Relaxed crystal structures

Y2Sc2Si2C (I4/mmm), relaxed in r2SCAN:
{"group": "I4/mmm", "cell": {"a": 4.381, "c": 14.993}, "sites": [["Y", "4e", 0, 0, 0.1658], ["Sc", "4c", 0, 0.5, 0], ["Si", "4e", 0, 0, 0.3677], ["C", "2a", 0, 0, 0]]}

Ba4Bi2O (I4/mmm), relaxed in r2SCAN:
{"group": "I4/mmm", "cell": {"a": 5.315, "c": 18.623}, "sites": [["Ba", "4e", 0, 0, 0.1696], ["Ba", "4c", 0, 0.5, 0], ["Bi", "4e", 0, 0, 0.3617], ["O", "2a", 0, 0, 0]]}

Ba2PdO2Cl2 (I4/mmm), relaxed in r2SCAN:
{"group": "I4/mmm", "cell": {"a": 4.156, "c": 16.822}, "sites": [["Ba", "4e", 0, 0, 0.3888], ["O", "4c", 0, 0.5, 0], ["Cl", "4e", 0, 0, 0.1877], ["Pd", "2a", 0, 0, 0]]}

Ba2PtH2O2 (I4/mmm), relaxed in r2SCAN:
{"group": "I4/mmm", "cell": {"a": 3.896, "c": 13.653}, "sites": [["Ba", "4e", 0, 0, 0.353], ["H", "4c", 0, 0.5, 0], ["O", "4e", 0, 0, 0.1562], ["Pt", "2a", 0, 0, 0]]}

K2PtH2F2 (I4/mmm), relaxed in r2SCAN:
{"group": "I4/mmm", "cell": {"a": 3.601, "c": 15.172}, "sites": [["K", "4e", 0, 0, 0.3432], ["H", "4c", 0, 0.5, 0], ["F", "4e", 0, 0, 0.1655], ["Pt", "2a", 0, 0, 0]]}

Y2Sc2Pb2C (I4/mmm), relaxed in r2SCAN:
{"group": "I4/mmm", "cell": {"a": 4.554, "c": 15.851}, "sites": [["Y", "4e", 0, 0, 0.1575], ["Sc", "4c", 0, 0.5, 0], ["Pb", "4e", 0, 0, 0.3624], ["C", "2a", 0, 0, 0]]}

La2Sc2Pb2C (I4/mmm), relaxed in LDA:
{"group": "I4/mmm", "cell": {"a": 4.578, "c": 16.319}, "sites": [["La", "4e", 0, 0, 0.1599], ["Sc", "4c", 0, 0.5, 0], ["Pb", "4e", 0, 0, 0.372], ["C", "2a", 0, 0, 0]]}

Ca2Sc2Pb2O (I4/mmm), relaxed in LDA:
{"group": "I4/mmm", "cell": {"a": 4.382, "c": 16.021}, "sites": [["Ca", "4e", 0, 0, 0.1665], ["Sc", "4c", 0, 0.5, 0], ["Pb", "4e", 0, 0, 0.3689], ["O", "2a", 0, 0, 0]]}

Ba2Sc2Pb2O (I4/mmm), relaxed in LDA:
{"group": "I4/mmm", "cell": {"a": 4.541, "c": 17.776}, "sites": [["Ba", "4e", 0, 0, 0.1692], ["Sc", "4c", 0, 0.5, 0], ["Pb", "4e", 0, 0, 0.3858], ["O", "2a", 0, 0, 0]]}

Na2Hf2Sb2O (I4/mmm), relaxed in r2SCAN:
{"group": "I4/mmm", "cell": {"a": 4.365, "c": 16.623}, "sites": [["Na", "4e", 0, 0, 0.1814], ["Hf", "4c", 0, 0.5, 0], ["Sb", "4e", 0, 0, 0.3756], ["O", "2a", 0, 0, 0]]}

Na2Hf2CBi2 (I4/mmm), relaxed in LDA:
{"group": "I4/mmm", "cell": {"a": 4.441, "c": 15.963}, "sites": [["Na", "4e", 0, 0, 0.1684], ["Hf", "4c", 0, 0.5, 0], ["Bi", "4e", 0, 0, 0.3686], ["C", "2a", 0, 0, 0]]}

K2Hf2CBi2 (I4/mmm), relaxed in LDA:
{"group": "I4/mmm", "cell": {"a": 4.495, "c": 17.797}, "sites": [["K", "4e", 0, 0, 0.1757], ["Hf", "4c", 0, 0.5, 0], ["Bi", "4e", 0, 0, 0.3849], ["C", "2a", 0, 0, 0]]}

K2Zr2CBi2 (I4/mmm), relaxed in r2SCAN:
{"group": "I4/mmm", "cell": {"a": 4.635, "c": 18.291}, "sites": [["K", "4e", 0, 0, 0.1754], ["Zr", "4c", 0, 0.5, 0], ["Bi", "4e", 0, 0, 0.3862], ["C", "2a", 0, 0, 0]]}
